Relaxed structures from a DFT study of interstitial H near the interface of HfO2/SiO2 on Si(110)

They can include metastable forms and reference structures, such as a clean host or a free molecule. Learned potentials proposed many of the starting structures, and made any amorphous part.

A periodic cell (H5Hf34O130Si122, charge -1), relaxed in r2SCAN:
291
Lattice="10.8885 0 0 0 11.549 0 -0.6497 0.8591 35.8661" pbc="T T T"
Si 2.401 5.863 0.161
Si 2.548 9.876 0.247
Si 6.762 3.968 0.328
Si 8.024 6.01 0.253
Si 1.182 7.925 0.333
Si 6.702 7.977 0.254
Si 7.895 10.037 0.336
Si 1.223 0.233 0.545
Si 6.49 0.384 0.511
Si 2.574 2.146 0.463
Si 8.1 2.051 0.494
Si 1.099 3.954 0.528
Si 3.921 5.969 2.078
Si 5.301 7.915 2.181
Si 3.884 9.812 2.225
Si 5.356 4.077 2.263
Si 9.332 5.986 2.264
Si 10.726 7.919 2.296
Si 9.325 9.854 2.268
Si 5.179 0.216 2.397
Si 10.76 0.174 2.441
Si 9.431 2.103 2.403
Si 3.928 2.19 2.368
Si 10.69 4.061 2.439
Si 2.59 5.991 4.113
Si 6.637 0.193 4.24
Si 6.658 4.078 4.221
Si 8.007 6.002 4.204
Si 1.188 7.897 4.22
Si 6.613 7.899 4.159
Si 2.565 9.802 4.201
Si 7.991 9.814 4.211
Si 1.242 0.193 4.298
Si 7.985 2.125 4.25
Si 2.541 2.166 4.262
Si 1.201 4.095 4.301
Si 5.285 4.069 6.133
Si 3.911 5.984 6.095
Si 9.356 5.995 6.139
Si 5.277 7.898 6.097
Si 3.932 9.82 6.131
Si 9.356 9.818 6.146
Si 5.278 0.206 6.15
Si 10.721 0.2 6.158
Si 3.93 2.143 6.154
Si 9.364 2.136 6.175
Si 10.721 4.075 6.218
Si 10.739 7.901 6.16
Si 1.223 0.2 8.032
Si 7.987 5.992 8.047
Si 6.606 7.897 8.031
Si 6.628 0.211 8.073
Si 2.573 2.137 8.075
Si 7.999 2.137 8.107
Si 1.207 4.057 8.141
Si 6.635 4.059 8.063
Si 2.578 5.971 8.07
Si 1.226 7.91 8.073
Si 2.584 9.83 8.074
Si 7.973 9.816 8.069
Si 9.41 6.005 9.915
Si 10.694 11.734 9.873
Si 3.891 2.144 10.027
Si 9.401 2.13 10.019
Si 5.31 4.034 10.011
Si 3.915 5.938 10.037
Si -0.14 7.927 9.981
Si 5.246 7.893 9.958
Si 3.909 9.835 10.045
Si 9.345 9.823 9.985
Si 5.27 11.76 9.994
Si -0.165 4.08 10.073
Si 2.357 2.176 11.848
Si 6.855 4.027 11.817
Si 8.089 6.004 11.812
Si 6.699 7.884 11.787
Si 1.116 11.737 11.76
Si 1.243 7.878 11.89
Si 6.67 11.777 11.876
Si 8.114 2.063 11.994
Si 2.542 5.948 11.992
Si 8.034 9.827 11.957
Si 2.524 9.854 11.991
Si 1.022 4.078 12.132
Si 5.362 4.104 13.532
Si 5.148 0.455 13.625
Si 3.817 2.35 13.595
Si 5.381 8.012 13.689
Si -0.128 11.715 13.717
Si 4.063 6.015 13.807
Si 9.282 6.004 13.82
Si -0.064 7.786 13.807
Si 4.105 9.935 13.774
Si 9.495 9.688 13.861
Si 9.224 1.9 14.132
Si 10.442 3.996 14.164
O 1.246 11.85 14.676
H 5.846 0.752 14.879
H 8.284 6.221 14.905
O 6.372 8.321 14.96
O 3.264 2.791 15.12
O 5.616 3.953 15.201
O 0.859 7.802 15.201
O 3.493 5.482 15.293
O 8.763 9.327 15.301
O 8.237 1.481 15.41
O 3.88 9.72 15.402
O 0.262 4.234 15.66
Si 4.088 4.034 15.849
Si 7.275 9.227 15.945
O 6.84 10.79 16.081
Si 1.25 11.536 16.254
O 0.434 10.146 16.394
Si 7.607 0.575 16.633
Si 0.937 8.618 16.591
Si 3.456 9.928 16.93
O 2.694 11.362 16.946
O 0.483 1.152 17.001
Si -0.137 4.504 17.198
O 2.433 8.688 17.209
O 9.397 5.392 17.333
O 4.032 3.919 17.432
O 7.183 8.505 17.366
O 6.52 1.398 17.531
O 8.779 11.627 17.635
O -0.038 8.009 17.694
O 10.398 3.166 18.025
O 1.051 5.256 17.999
O 4.544 9.954 18.125
Si 0.46 1.927 18.4
O 7.046 5.89 18.621
Si 8.635 5.76 18.695
O 1.922 2.309 18.995
Si 6.502 1.794 19.118
O 8.982 7.331 19.155
Hf 6.847 7.938 19.205
O 7.302 3.159 19.329
Si 10.481 7.998 19.251
Hf 3.648 3.715 19.358
Hf 9.105 11.117 19.506
O -0.127 1.009 19.633
Si 1.242 5.535 19.61
O 4.991 2.053 19.742
O 4.772 7.92 19.665
Si 4.243 9.502 19.683
O 2.828 5.574 19.835
O 7.715 9.613 19.913
O 7.25 0.607 19.983
O 0.583 6.975 20.004
O 10.387 9.446 19.964
O 8.997 4.978 20.065
O 2.743 9.826 20.129
O 0.569 4.348 20.468
O 5.018 4.788 20.486
Hf 6.993 4.55 20.715
O 5.249 10.125 20.781
O 6.704 6.724 20.998
Hf 1.599 1.464 21.07
O 2.982 2.962 21.129
Hf 4.486 6.645 21.43
O 9.043 11.288 21.532
Hf 6.921 10.791 21.667
O 3.163 12.039 21.8
Hf 10.084 4.634 21.919
Hf 4.567 2.119 22.002
O 6.375 3.057 22.037
O 3.083 7.968 22
O 0.719 11.207 21.986
O 9.539 7.467 22.064
Hf 2.482 9.996 22.148
Hf 9.999 9.445 22.251
O 8.071 5.027 22.491
O 5.624 12.021 22.636
O 9.417 2.865 22.69
O 7.811 9.233 22.651
O 0.994 2.188 22.802
O 3.394 5.571 22.784
Hf 7.742 7.126 22.807
O 0.948 8.776 22.94
O 0.498 5.543 22.979
O 5.609 7.401 23.094
Hf 10.136 0.885 23.233
Hf 1.777 6.965 23.451
O 3.746 2.904 23.724
Hf 7.543 2.87 23.743
O 8.182 0.922 23.807
O 3.754 10 23.771
O 9.839 10.514 23.91
O 5.974 4.636 24.418
Hf 4.016 4.861 24.549
Hf 4.889 8.48 24.642
O 6.252 10.13 24.607
Hf 4.904 11.669 24.582
Hf 1.881 2.335 24.746
O 8.334 6.66 24.698
O 6.035 1.836 24.816
O 3.348 7.101 24.813
O 0.156 1.211 25.002
O 3.074 0.791 25.235
O 2.09 4.311 25.278
O 0.721 6.825 25.331
Hf 8.238 10.537 25.375
O 7.951 3.453 25.624
O 9.545 9.12 25.923
Hf 7.163 5.391 25.997
O 5.888 7.07 25.986
Hf 9.801 7.261 26.091
O 8.875 12.043 26.426
O 4.53 9.221 26.605
O 5.166 11.787 26.625
O 3.925 5.421 26.659
Hf 6.449 2.285 26.757
Hf 1.752 5.72 26.84
O 1.577 2.083 26.87
O 7.333 9.956 27.077
Hf -0.133 12.11 27.053
O 4.414 2.558 27.206
O 8.651 5.978 27.189
Hf 3.2 0.825 27.417
O 6.27 4.211 27.416
O 1.716 10.85 27.361
Hf 4.51 7.339 27.484
O 0.158 4.735 27.58
O 2.492 7.569 27.629
O -0.09 7.447 27.939
Hf 5.7 10.253 27.95
Hf 1.13 9.051 28.281
Hf 4.414 4.19 28.42
O 10.371 10.474 28.448
O 6.801 1.399 28.479
O -0.461 1.807 28.468
O 2.483 4.592 28.491
Hf 0.98 3.146 28.684
O 4.996 6.05 29.024
O 5.391 8.52 28.952
O 4.217 11.442 29.024
Hf 9.626 5.837 29.086
H 8.4 7.232 29.17
O 2.599 1.879 29.255
O 8.218 4.617 29.798
O 8.044 11.186 29.797
Si 9.554 10.607 29.858
Si 7.289 1.064 29.981
O 1.774 8.973 30.09
O 0.199 4.313 30.19
O 4.705 3.289 30.308
O 9.445 9.123 30.382
Hf 4.052 1.161 30.579
O 8.3 2.151 30.586
Hf 5.454 7.23 30.64
O -0.417 11.526 30.825
O 5.981 0.877 30.906
O 9.844 6.633 30.932
Si 8.164 3.685 31.102
O 7.234 7.658 31.245
Si 8.847 7.869 31.209
O 4.036 8.36 31.367
Si 2.444 8.459 31.489
Si 0.054 3.873 31.746
Si 5.211 4.032 31.711
O 4.901 5.588 31.699
O 0.475 2.295 31.756
O 6.79 3.807 31.944
O 1.837 7.015 31.907
Si -0.207 0.87 32.136
O 3.244 11.798 32.125
O 9.38 3.977 32.154
O 1.071 4.663 32.73
O 2.067 9.466 32.692
O 4.388 3.113 32.804
O 9.068 8.415 32.759
O 9.269 1.064 32.91
Si 2.275 10.999 33.139
O 0.815 11.682 33.139
Si 1.298 6.207 33.184
O -0.122 6.694 33.755
Si 9.598 7.741 34.084
Si 4.338 3.064 34.427
Si 8.958 1.146 34.48
O 2.311 6.407 34.476
O 2.761 10.948 34.707
O 8.129 2.485 34.898
O 2.8 3.071 34.926
O 5.103 4.412 34.943
O 8.433 6.919 34.869
H 5.139 8.814 34.938
O 8.183 11.329 34.91
O 5.024 1.698 34.994
O 10.229 8.884 35.057
O -0.516 1.285 35.219
H -0.511 4.629 35.271

A periodic cell (H5Hf34O130Si122, charge +1), relaxed in r2SCAN:
291
Lattice="10.8885 0 0 0 11.549 0 -0.6497 0.8591 35.8661" pbc="T T T"
Si 2.402 5.853 0.183
Si 6.758 3.949 0.331
Si 8.021 5.986 0.273
Si 1.182 7.908 0.328
Si 6.715 7.964 0.254
Si 2.546 9.861 0.259
Si 7.912 10.024 0.336
Si 6.503 0.361 0.517
Si 8.102 2.041 0.516
Si 2.591 2.131 0.46
Si 1.11 3.937 0.531
Si 1.234 0.225 0.556
Si 3.931 5.958 2.084
Si 5.311 7.901 2.181
Si 3.894 9.794 2.225
Si 5.356 4.061 2.262
Si 9.335 5.969 2.27
Si 10.721 7.907 2.286
Si 9.329 9.844 2.269
Si 5.186 0.2 2.396
Si 10.762 0.165 2.443
Si 9.433 2.093 2.417
Si 3.935 2.174 2.368
Si 10.695 4.047 2.44
Si 2.592 5.98 4.116
Si 6.641 0.18 4.244
Si 6.661 4.065 4.221
Si 8.01 5.988 4.21
Si 1.191 7.885 4.21
Si 6.62 7.886 4.162
Si 2.569 9.788 4.198
Si 7.995 9.802 4.212
Si 1.247 0.18 4.298
Si 7.986 2.113 4.26
Si 2.545 2.151 4.263
Si 1.208 4.082 4.302
Si 5.287 4.057 6.133
Si 3.916 5.973 6.097
Si 9.362 5.982 6.142
Si 5.282 7.886 6.099
Si 3.936 9.807 6.129
Si 9.362 9.805 6.146
Si 5.28 0.193 6.152
Si 10.725 0.188 6.159
Si 3.935 2.131 6.156
Si 9.37 2.124 6.18
Si 10.726 4.062 6.219
Si 10.743 7.888 6.153
Si 7.991 5.979 8.049
Si 6.612 7.885 8.033
Si 1.228 11.738 8.032
Si 6.634 0.2 8.073
Si 2.576 2.126 8.078
Si 8.002 2.126 8.108
Si 1.212 4.046 8.143
Si 6.639 4.047 8.063
Si 2.582 5.959 8.072
Si 1.231 7.898 8.067
Si 2.587 9.818 8.071
Si 7.977 9.805 8.068
Si 9.414 5.992 9.917
Si 10.699 11.725 9.873
Si 3.896 2.134 10.03
Si 9.406 2.12 10.019
Si 5.313 4.024 10.012
Si 3.92 5.927 10.039
Si -0.137 7.914 9.975
Si 5.251 7.881 9.96
Si 3.915 9.823 10.038
Si 9.353 9.812 9.982
Si 5.273 11.75 9.992
Si -0.16 4.069 10.076
Si 6.856 4.017 11.82
Si 8.092 5.992 11.815
Si 6.704 7.872 11.791
Si 1.125 11.731 11.758
Si 2.371 2.167 11.861
Si 1.246 7.866 11.883
Si 8.033 9.819 11.949
Si 6.673 11.768 11.873
Si 8.116 2.054 11.992
Si 2.548 5.937 11.997
Si 2.522 9.842 11.976
Si 1.031 4.068 12.135
Si 5.373 4.092 13.546
Si 5.153 0.433 13.627
Si 3.829 2.336 13.616
Si 5.38 7.998 13.687
Si -0.123 11.704 13.712
Si 4.067 6 13.814
Si 9.287 5.995 13.823
Si -0.069 7.781 13.792
Si 9.494 9.685 13.845
Si 4.097 9.918 13.752
Si 9.234 1.894 14.123
Si 10.453 3.99 14.165
O 1.247 11.832 14.688
H 5.857 0.7 14.885
H 8.298 6.214 14.918
O 6.352 8.322 14.978
O 3.281 2.773 15.152
O 5.632 3.948 15.223
O 0.849 7.808 15.198
O 3.501 5.473 15.312
O 8.759 9.339 15.297
O 8.243 1.47 15.411
O 3.843 9.703 15.384
O 0.269 4.226 15.678
Si 4.103 4.028 15.854
Si 7.277 9.221 15.935
O 6.837 10.775 16.139
Si 1.253 11.526 16.261
O 0.421 10.148 16.435
Si 7.606 0.58 16.625
Si 0.925 8.616 16.583
Si 3.442 9.904 16.91
O 0.501 1.153 17.017
O 2.693 11.344 16.967
Si -0.113 4.5 17.209
O 2.417 8.672 17.22
O 9.423 5.39 17.38
O 7.204 8.477 17.361
O 6.525 1.413 17.534
O 4.049 3.922 17.453
O -0.051 7.994 17.689
O 8.779 11.653 17.654
O 1.083 5.241 18.027
O 10.42 3.173 18.064
O 4.537 9.906 18.111
Si 0.474 1.925 18.406
Si 8.653 5.744 18.731
O 7.059 5.862 18.673
O 1.935 2.311 19.024
Si 6.51 1.793 19.113
O 8.983 7.321 19.192
Hf 6.858 7.924 19.174
Si 10.485 7.995 19.24
O 7.311 3.153 19.366
Hf 3.642 3.713 19.35
Hf 9.12 11.135 19.495
Si 1.261 5.549 19.628
O -0.109 1.01 19.653
O 4.776 7.887 19.677
Si 4.22 9.463 19.655
O 5 2.053 19.765
O 2.849 5.589 19.875
O 7.709 9.612 19.897
O 7.25 0.6 19.982
O 0.589 6.985 20.017
O 10.375 9.437 19.975
O 9.005 4.978 20.12
O 2.72 9.774 20.122
O 0.595 4.369 20.511
O 5.023 4.76 20.526
Hf 7.002 4.541 20.74
O 5.206 10.107 20.765
O 6.702 6.705 21.042
Hf 1.61 1.474 21.071
O 2.991 2.96 21.159
Hf 4.48 6.623 21.407
O 9.028 11.282 21.544
Hf 6.901 10.741 21.597
O 3.175 12.024 21.77
Hf 10.101 4.643 21.941
Hf 4.59 2.09 21.965
O 3.089 7.959 22.033
O 0.72 11.2 21.994
O 6.393 3.043 22.075
O 9.537 7.42 22.114
Hf 2.485 9.995 22.123
Hf 9.978 9.408 22.21
O 8.077 5.002 22.571
O 7.787 9.189 22.609
O 5.659 11.999 22.629
O 9.446 2.83 22.667
O 3.364 5.568 22.8
Hf 7.724 7.11 22.824
O 1.014 2.142 22.851
O 0.934 8.781 22.929
O 0.503 5.546 23.027
O 5.595 7.391 23.122
Hf 10.149 0.845 23.212
Hf 1.767 6.991 23.444
O 3.734 2.862 23.74
Hf 7.599 2.86 23.729
O 3.778 10.029 23.752
O 8.241 0.934 23.916
O 9.784 10.459 23.882
O 5.919 4.716 24.421
Hf 3.937 4.793 24.513
Hf 4.845 8.493 24.608
O 6.281 10.12 24.623
Hf 4.978 11.674 24.574
O 6.045 1.885 24.783
Hf 1.892 2.247 24.761
O 8.339 6.721 24.819
O 3.292 7.138 24.846
O 0.175 1.097 25.021
O 3.136 0.737 25.287
O 2.026 4.245 25.272
O 0.652 6.822 25.382
Hf 8.28 10.54 25.369
O 7.95 3.541 25.617
Hf 7.052 5.416 25.906
O 5.835 7.084 26.008
O 9.822 9.275 26.006
Hf 9.806 7.414 26.134
O 8.827 12.005 26.505
O 3.855 5.403 26.633
O 4.493 9.246 26.611
O 5.334 11.803 26.639
Hf 6.437 2.325 26.736
Hf 1.712 5.648 26.794
O 1.583 2.017 26.905
O 7.398 9.69 27.011
Hf -0.133 12.036 27.052
O 4.391 2.539 27.187
Hf 3.259 0.758 27.427
O 6.208 4.283 27.365
O 1.721 10.823 27.403
O 8.362 6.38 27.511
Hf 4.411 7.336 27.45
O 0.071 4.71 27.589
O 2.393 7.519 27.62
H 7.81 7.072 27.916
Hf 5.783 10.169 27.9
O -0.204 7.426 28.018
Hf 1.093 9.041 28.279
Hf 4.377 4.165 28.402
O 2.421 4.498 28.437
O -0.464 1.743 28.474
O 6.8 1.724 28.545
O 10.347 10.428 28.476
Hf 1.031 2.983 28.732
O 5.419 8.456 28.905
O 4.855 6.048 29.015
O 4.329 11.413 29.008
Hf 9.854 5.677 29.108
O 2.608 1.775 29.276
O 7.977 11.291 29.576
O 8.297 4.633 29.737
Si 9.435 10.614 29.813
Si 7.295 1.17 29.964
O 1.698 8.953 30.087
O 0.232 4.349 30.164
O 4.658 3.277 30.29
O 9.079 9.147 30.293
Hf 4.11 1.108 30.603
O 8.358 2.179 30.619
Hf 5.342 7.179 30.637
O 9.801 6.776 30.726
O 6.036 0.912 30.933
O -0.56 11.448 30.857
O 7.231 7.427 31.032
Si 8.179 3.725 31.075
Si 8.76 7.895 31.243
O 3.982 8.391 31.318
Si 2.388 8.453 31.489
O 0.412 2.277 31.585
Si 0.063 3.865 31.735
Si 5.173 4.014 31.7
O 4.803 5.562 31.695
O 6.777 3.887 31.842
O 1.823 6.985 31.878
Si -0.253 0.864 32.105
O 9.395 4.064 32.114
O 3.286 11.721 32.104
O 1.105 4.626 32.695
O 2 9.456 32.68
O 4.42 3.057 32.792
O 8.959 8.372 32.768
O 9.27 1.117 32.92
Si 2.268 10.986 33.133
O 0.843 11.734 33.052
Si 1.29 6.184 33.175
O -0.186 6.646 33.604
Si 9.583 7.691 34.086
Si 4.357 3.033 34.434
Si 8.974 1.149 34.506
O 2.269 6.416 34.461
O 2.733 10.939 34.69
O 8.155 2.491 34.918
O 2.812 3.052 34.907
O 5.126 4.388 34.912
O 8.436 6.876 34.875
H 5.16 8.797 34.929
O 8.201 11.324 34.9
O 5.041 1.666 34.985
O -0.616 8.839 34.989
O -0.476 1.256 35.193
H -0.481 4.635 35.251

A periodic cell (H5Hf34O130Si122, net moment 1 μB), relaxed in r2SCAN:
291
Lattice="10.8885 0 0 0 11.549 0 -0.6497 0.8591 35.8661" pbc="T T T"
Si 2.387 5.873 0.176
Si 2.533 9.885 0.248
Si 6.745 3.975 0.342
Si 8.009 6.01 0.277
Si 1.17 7.931 0.327
Si 6.703 7.987 0.256
Si 7.895 10.05 0.338
Si 6.486 0.39 0.516
Si 8.087 2.066 0.523
Si 2.576 2.153 0.466
Si 1.095 3.958 0.533
Si 1.219 0.246 0.558
Si 3.917 5.976 2.082
Si 5.298 7.919 2.18
Si 3.88 9.812 2.219
Si 5.344 4.08 2.271
Si 9.327 5.988 2.272
Si 10.714 7.926 2.288
Si 9.318 9.861 2.269
Si 5.173 0.218 2.397
Si 10.752 0.181 2.446
Si 9.423 2.11 2.42
Si 3.923 2.192 2.373
Si 10.685 4.065 2.443
Si 2.584 5.993 4.116
Si 6.632 0.192 4.243
Si 6.652 4.079 4.227
Si 8.002 6.002 4.212
Si 1.182 7.898 4.212
Si 6.61 7.899 4.16
Si 2.562 9.801 4.196
Si 7.987 9.814 4.213
Si 1.239 0.192 4.299
Si 7.977 2.126 4.262
Si 2.537 2.164 4.267
Si 1.2 4.095 4.304
Si 5.281 4.066 6.14
Si 3.909 5.982 6.098
Si 9.356 5.99 6.143
Si 5.276 7.894 6.097
Si 3.93 9.816 6.126
Si 9.355 9.814 6.147
Si 5.275 0.202 6.154
Si 10.719 0.196 6.16
Si 3.929 2.139 6.159
Si 9.364 2.132 6.18
Si 10.72 4.07 6.221
Si 10.737 7.897 6.155
Si 1.224 0.193 8.032
Si 6.609 7.888 8.029
Si 6.63 0.204 8.075
Si 2.574 2.129 8.081
Si 7.999 2.13 8.108
Si 1.209 4.048 8.144
Si 6.635 4.051 8.069
Si 2.578 5.963 8.074
Si 7.988 5.982 8.05
Si 1.226 7.901 8.069
Si 2.584 9.821 8.068
Si 7.974 9.809 8.07
Si 9.413 5.988 9.917
Si 10.695 11.726 9.872
Si 3.895 2.134 10.034
Si 9.403 2.12 10.016
Si 5.314 4.022 10.02
Si 3.92 5.925 10.04
Si -0.141 7.912 9.976
Si 5.251 7.879 9.953
Si 3.916 9.821 10.032
Si 9.349 9.813 9.985
Si 5.273 11.751 9.998
Si -0.158 4.066 10.078
Si 6.852 4.011 11.834
Si 8.095 5.981 11.817
Si 6.71 7.862 11.777
Si 1.129 11.725 11.75
Si 2.374 2.162 11.866
Si 1.248 7.856 11.878
Si 6.67 11.766 11.883
Si 8.119 2.05 11.989
Si 2.553 5.931 11.999
Si 2.52 9.834 11.962
Si 8.03 9.815 11.951
Si 1.035 4.064 12.138
Si 5.145 0.422 13.637
Si 3.827 2.33 13.63
Si 5.37 4.084 13.566
Si 5.386 7.989 13.669
Si 4.097 9.902 13.731
Si -0.109 11.689 13.707
Si 4.067 5.993 13.825
Si 9.291 5.984 13.824
Si -0.067 7.771 13.788
Si 9.499 9.673 13.843
Si 9.256 1.883 14.109
Si 10.463 3.983 14.175
O 1.261 11.811 14.673
H 5.842 0.658 14.904
H 8.3 6.207 14.916
O 6.375 8.329 14.933
O 3.271 2.775 15.153
O 5.618 3.942 15.238
O 0.846 7.799 15.188
O 3.496 5.469 15.315
O 8.78 9.307 15.291
O 8.264 1.442 15.373
O 3.845 9.648 15.351
O 0.281 4.215 15.677
Si 4.089 4.023 15.886
Si 7.294 9.196 15.933
O 6.872 10.756 16.124
Si 1.282 11.511 16.251
O 0.439 10.138 16.424
Si 7.656 0.556 16.613
Si 0.926 8.6 16.582
Si 3.459 9.862 16.884
O 2.733 11.313 16.924
O 0.566 1.155 17.007
Si -0.09 4.478 17.221
O 2.424 8.642 17.195
O 7.2 8.418 17.328
O 9.437 5.351 17.38
O 6.592 1.417 17.495
O 4.024 3.911 17.473
O 8.847 11.624 17.607
O -0.046 7.98 17.685
O 1.103 5.224 18.026
O 10.452 3.142 18.06
O 4.56 9.852 18.068
Si 0.516 1.902 18.415
O 7.075 5.834 18.648
Si 8.665 5.71 18.733
O 1.966 2.291 19.047
Si 6.535 1.766 19.088
O 9.002 7.286 19.182
Hf 6.865 7.884 19.165
Si 10.502 7.958 19.244
O 7.352 3.114 19.38
Hf 3.724 3.611 19.41
Hf 9.155 11.107 19.469
O -0.074 0.971 19.636
Si 1.301 5.509 19.633
O 4.768 7.824 19.625
Si 4.224 9.403 19.614
O 5.026 2.004 19.674
O 7.762 9.569 19.813
O 7.29 0.55 19.911
O 2.879 5.543 19.899
O 0.614 6.948 20.005
O 10.409 9.402 19.974
O 9.015 4.952 20.125
O 2.729 9.741 20.07
O 0.611 4.339 20.513
O 5.059 4.758 20.512
O 5.238 10.024 20.703
Hf 7.01 4.489 20.757
O 6.719 6.684 21.023
Hf 1.657 1.457 21.082
O 3.057 2.905 21.218
Hf 4.462 6.591 21.38
Hf 6.921 10.696 21.523
O 9.043 11.259 21.517
O 3.192 11.957 21.727
Hf 10.116 4.634 21.939
O 3.072 7.948 21.988
O 0.724 11.187 21.993
O 6.383 3.033 22.1
O 9.551 7.387 22.102
Hf 2.485 9.978 22.081
Hf 9.977 9.39 22.196
Hf 4.573 2.031 22.258
O 9.468 2.806 22.642
O 8.089 4.978 22.586
O 7.803 9.155 22.555
O 5.796 11.921 22.579
O 3.341 5.594 22.792
Hf 7.726 7.095 22.799
O 1.041 2.115 22.872
O 0.93 8.779 22.915
O 0.507 5.536 23.038
O 5.592 7.396 23.097
Hf 10.177 0.829 23.213
Hf 1.764 7 23.427
Hf 7.622 2.837 23.712
O 3.762 10.01 23.729
O 3.634 3.022 23.856
O 9.768 10.44 23.871
O 8.278 0.938 23.961
O 5.869 4.795 24.43
Hf 4.909 11.675 24.501
Hf 3.894 4.909 24.562
Hf 4.89 8.516 24.587
O 6.3 10.094 24.602
O 5.992 1.922 24.699
Hf 1.866 2.319 24.788
O 8.324 6.756 24.816
O 3.286 7.161 24.833
O 0.148 1.113 25.038
O 3.088 0.781 25.307
O 1.958 4.332 25.334
Hf 8.263 10.574 25.348
O 0.624 6.873 25.385
O 7.901 3.551 25.602
Hf 7.035 5.436 25.888
O 5.82 7.118 26.023
O 9.826 9.331 26.036
Hf 9.78 7.466 26.125
O 8.794 12.023 26.526
O 4.477 9.291 26.595
O 5.311 11.864 26.61
Hf 6.356 2.347 26.684
O 3.804 5.474 26.68
Hf 1.652 5.712 26.829
O 1.543 2.061 26.924
O 7.388 9.714 27.009
Hf -0.176 12.066 27.054
O 4.332 2.586 27.19
O 6.156 4.317 27.336
Hf 3.224 0.793 27.405
O 1.687 10.858 27.411
O 8.338 6.425 27.511
Hf 4.391 7.395 27.45
O 0.019 4.732 27.608
O 2.376 7.595 27.627
H 7.77 7.119 27.889
Hf 5.764 10.221 27.858
O -0.205 7.432 28.01
Hf 1.064 9.083 28.274
Hf 4.339 4.223 28.394
O -0.495 1.766 28.496
O 6.783 1.796 28.506
O 2.379 4.548 28.471
O 10.316 10.453 28.493
Hf 0.995 3.017 28.729
O 5.396 8.519 28.912
O 4.846 6.098 29.02
O 4.306 11.455 28.992
Hf 9.812 5.719 29.102
O 2.568 1.81 29.29
O 7.956 11.36 29.558
O 8.246 4.7 29.757
Si 9.396 10.66 29.814
Si 7.268 1.239 29.926
O 1.656 8.996 30.095
O 0.181 4.386 30.172
O 4.623 3.324 30.291
O 9.002 9.206 30.312
Hf 4.078 1.144 30.574
O 8.325 2.237 30.612
Hf 5.316 7.233 30.628
O 9.776 6.834 30.722
O 6.011 0.978 30.898
O 10.297 11.476 30.871
Si 8.139 3.777 31.081
O 7.198 7.458 31.071
Si 8.726 7.937 31.247
O 3.949 8.433 31.325
Si 2.355 8.494 31.485
O 0.378 2.316 31.602
Si 0.022 3.903 31.735
Si 5.138 4.063 31.692
O 4.771 5.612 31.696
O 6.741 3.929 31.859
O 1.794 7.024 31.882
Si -0.279 0.899 32.105
O 9.357 4.105 32.129
O 3.265 11.758 32.098
O 1.071 4.658 32.698
O 1.968 9.492 32.686
O 4.391 3.112 32.8
O 8.945 8.409 32.777
O 9.245 1.15 32.927
Si 2.246 11.025 33.121
O 0.82 11.775 33.06
Si 1.27 6.213 33.171
O -0.198 6.679 33.628
Si 9.564 7.723 34.087
Si 4.34 3.07 34.433
Si 8.954 1.178 34.508
O 2.254 6.434 34.46
O 2.716 10.974 34.683
O 8.136 2.518 34.926
O 2.797 3.079 34.918
O 5.104 4.421 34.933
O 8.418 6.902 34.879
H 5.147 8.817 34.932
O 8.182 11.351 34.905
O 5.027 1.703 34.988
O 10.245 8.867 35.006
O -0.501 1.284 35.206
H -0.498 4.651 35.257
